Relaxed crystal structures

Mn2GeN4 (Fd-3m), relaxed in r2SCAN:
{"group": "Fd-3m", "origin": 2, "cell": {"a": 8.124}, "sites": [["Ge", "8a", 0.125, 0.125, 0.125], ["Mn", "16d", 0.5, 0.5, 0.5], ["N", "32e", 0.2576, 0.2576, 0.2576]]}

Cr2MoN4 (Fd-3m), relaxed in r2SCAN:
{"group": "Fd-3m", "origin": 2, "cell": {"a": 8.35}, "sites": [["Mo", "8a", 0.125, 0.125, 0.125], ["Cr", "16d", 0.5, 0.5, 0.5], ["N", "32e", 0.2544, 0.2544, 0.2544]]}

Mn2ZrN4 (Fd-3m), relaxed in r2SCAN:
{"group": "Fd-3m", "origin": 2, "cell": {"a": 8.476}, "sites": [["Zr", "8a", 0.125, 0.125, 0.125], ["Mn", "16d", 0.5, 0.5, 0.5], ["N", "32e", 0.2646, 0.2646, 0.2646]]}

CaCr2Te4 (Fd-3m), relaxed in r2SCAN:
{"group": "Fd-3m", "origin": 2, "cell": {"a": 12.013}, "sites": [["Ca", "8a", 0.125, 0.125, 0.125], ["Cr", "16d", 0.5, 0.5, 0.5], ["Te", "32e", 0.2681, 0.2681, 0.2681]]}
